Relaxed structures: Fm-3m ScB12(111) on Fm-3m Cu(111)

1 cell of ScB12(111) on 4 of Cu(111), with [1-10] along [10-1]; the film is strained by −3.5% and −3.5% in the plane and +0.4% along its normal. The learned potential PET-MAD placed the film on the substrate, for up to three pairs of terminations. DFT then relaxed up to 6 Å on each side of the interface, with the rest of the substrate held and the rest of the film rigid, and the same atoms of each slab alone.

The interface (36 B, 24 Cu and 3 Sc atoms), relaxed in r2SCAN+rVV10:
63
Lattice="5.0479 0 0 -2.5239 4.3716 0 0 0 38.4" pbc="T T F"
Cu 1.262 0.724 7.515
Cu 3.787 0.724 7.515
Cu 0.001 2.909 7.515
Cu 2.525 2.909 7.515
Cu 0 1.452 9.543
Cu 2.524 1.452 9.543
Cu -1.262 3.638 9.543
Cu 1.262 3.638 9.543
Cu 0.005 0.002 11.575
Cu 2.529 0.002 11.575
Cu -1.257 2.188 11.575
Cu 1.267 2.188 11.575
Cu 1.275 0.729 13.633
Cu 3.801 0.724 13.623
Cu 0.014 2.908 13.627
Cu 2.538 2.91 13.616
Cu 0 1.451 15.711
Cu 2.551 1.465 15.68
Cu -1.256 3.636 15.674
Cu 1.287 3.637 15.669
Cu 0.023 4.364 17.647
Cu 1.259 2.178 17.713
Cu -1.253 2.218 17.814
Cu -2.52 4.371 17.786
B 1.444 0.557 19.338
B 2.358 1.973 19.458
B -0.176 3.43 19.515
B 1.502 3.428 19.497
B -0.207 0.479 19.865
B -1.068 1.928 19.928
B 2.609 2.979 20.941
B 1.042 0.131 21.035
B -0.695 3.022 21.142
Sc 3.466 0.564 21.899
B 1.865 2.557 22.435
B 1.024 1.051 22.46
B 0.141 2.535 22.494
B 0.139 0.56 23.917
B 1.845 0.562 23.919
B -0.719 2.035 23.914
B 2.695 2.043 23.913
B 0.131 3.516 23.921
B 1.839 3.523 23.916
B 0.127 1.543 25.364
B 1.856 1.546 25.366
B 0.989 3.04 25.368
Sc -1.534 3.499 26.061
B 4.377 1.086 26.748
B 2.653 1.087 26.752
B 0.991 3.961 26.755
B 0.172 0.578 28.187
B 1.804 0.578 28.188
B -0.682 2.06 28.198
B 2.655 2.059 28.203
B 0.135 3.473 28.198
B 1.84 3.472 28.202
B 2.663 0.098 29.645
B 4.364 0.101 29.648
B 3.514 1.569 29.656
Sc 0.987 2.042 30.171
B 3.519 2.591 30.948
B -0.736 3.97 30.95
B 2.721 3.969 30.946

The strained slab of Fm-3m ScB12(111) alone (36 B and 3 Sc atoms), relaxed in r2SCAN+rVV10:
39
Lattice="5.0479 0 0 -2.5239 4.3716 0 0 0 25.6" pbc="T T F"
B 1.402 0.685 6.983
B 2.346 2.064 7.03
B -0.233 3.631 7.248
B 1.389 3.486 7.27
B -1.127 1.97 7.44
B -0.172 0.487 7.602
B 2.55 3.127 8.601
B 1.137 0.138 8.657
B -0.716 2.929 8.782
Sc 3.452 0.577 9.576
B 1.091 1.055 10.123
B 1.839 2.614 10.099
B 0.112 2.486 10.158
B 0.14 0.562 11.582
B 1.846 0.564 11.584
B -0.718 2.037 11.58
B 2.696 2.045 11.578
B 0.132 3.518 11.587
B 1.84 3.525 11.582
B 0.128 1.545 13.029
B 1.857 1.548 13.032
B 0.99 3.042 13.034
Sc -1.533 3.501 13.727
B 2.654 1.089 14.417
B 4.378 1.088 14.413
B 0.992 3.962 14.421
B 0.173 0.58 15.853
B 1.805 0.58 15.853
B -0.681 2.062 15.863
B 2.656 2.061 15.869
B 0.136 3.475 15.863
B 1.841 3.474 15.868
B 2.665 0.1 17.31
B 4.365 0.103 17.313
B 3.515 1.571 17.321
Sc 0.988 2.044 17.837
B 3.52 2.593 18.613
B -0.735 3.972 18.615
B 2.722 3.971 18.612

The interface (36 B, 24 Cu and 3 Sc atoms), relaxed in r2SCAN+rVV10:
63
Lattice="5.0479 0 0 -2.5239 4.3716 0 0 0 38.4" pbc="T T F"
Cu 1.262 0.724 7.421
Cu 3.787 0.724 7.421
Cu 0.001 2.909 7.421
Cu 2.525 2.909 7.421
Cu 0 1.452 9.449
Cu 2.524 1.452 9.449
Cu -1.262 3.638 9.449
Cu 1.262 3.638 9.449
Cu 0.005 0.002 11.482
Cu 2.529 0.002 11.482
Cu -1.257 2.188 11.482
Cu 1.267 2.188 11.482
Cu 1.274 0.73 13.527
Cu 3.798 0.725 13.531
Cu 0.014 2.91 13.522
Cu 2.531 2.907 13.527
Cu -1.243 3.632 15.549
Cu 2.54 1.448 15.606
Cu 0.028 1.454 15.594
Cu 1.28 3.623 15.594
Cu -1.22 2.145 17.61
Cu -2.513 4.364 17.597
Cu 0.056 4.352 17.61
Cu 1.308 2.158 17.804
B 1.266 0.263 19.294
B 2.927 3.142 19.294
B -0.414 3.151 19.314
Sc 3.763 0.742 20.143
B 1.258 1.195 20.691
B 0.392 2.684 20.717
B 2.116 2.682 20.692
B 0.373 0.726 22.127
B 2.08 3.682 22.129
B 2.086 0.717 22.158
B -0.477 2.204 22.169
B 2.944 2.203 22.159
B 0.376 3.679 22.169
B 0.379 1.687 23.6
B 2.108 1.694 23.607
B 1.251 3.196 23.603
Sc -1.276 3.644 24.303
B -0.415 1.234 24.996
B 2.908 1.227 24.999
B 1.252 4.105 25.002
B 0.429 0.731 26.444
B 2.063 0.724 26.445
B -0.427 2.211 26.447
B 0.397 3.62 26.448
B 2.103 3.622 26.45
B 2.913 2.204 26.452
B 4.631 0.224 27.914
B 2.902 0.252 27.865
B 3.804 1.728 27.915
Sc 1.252 2.2 28.48
B -0.456 4.14 29.21
B -1.217 2.614 29.364
B -2.171 4.173 29.372
B 1.627 0.637 30.602
B 2.573 2.058 30.633
B 0.035 3.372 30.656
B 1.706 3.509 30.715
B 0.016 0.547 31.028
B -0.864 2.008 31.049

The strained slab of Fm-3m ScB12(111) alone (36 B and 3 Sc atoms), relaxed in r2SCAN+rVV10:
39
Lattice="5.0479 0 0 -2.5239 4.3716 0 0 0 25.6" pbc="T T F"
B -0.433 3.251 6.887
B 3.051 3.032 6.997
B 1.15 0.139 7.053
Sc 3.752 0.683 7.578
B 0.463 2.717 8.168
B 1.088 1.171 8.333
B 2.14 2.578 8.277
B -0.325 2.03 9.556
B 3.079 2.059 9.638
B 2.192 0.65 9.659
B 0.483 3.601 9.656
B 2.22 3.515 9.824
B 0.511 0.572 9.854
B 2.162 1.71 11.116
B 0.386 1.681 11.167
B 1.205 3.168 11.182
Sc -1.276 3.643 11.873
B -0.415 1.233 12.565
B 2.908 1.226 12.569
B 1.252 4.104 12.571
B 0.429 0.731 14.013
B 2.063 0.723 14.015
B -0.427 2.21 14.017
B 2.913 2.203 14.022
B 0.397 3.619 14.017
B 2.103 3.621 14.019
B 2.902 0.251 15.434
B 4.631 0.223 15.484
B 3.804 1.727 15.484
Sc 1.253 2.199 16.049
B -0.456 4.139 16.779
B -1.217 2.614 16.934
B -2.171 4.173 16.942
B 1.627 0.636 18.171
B 2.573 2.057 18.202
B 0.035 3.372 18.226
B 1.706 3.508 18.284
B 0.016 0.546 18.598
B -0.864 2.007 18.618
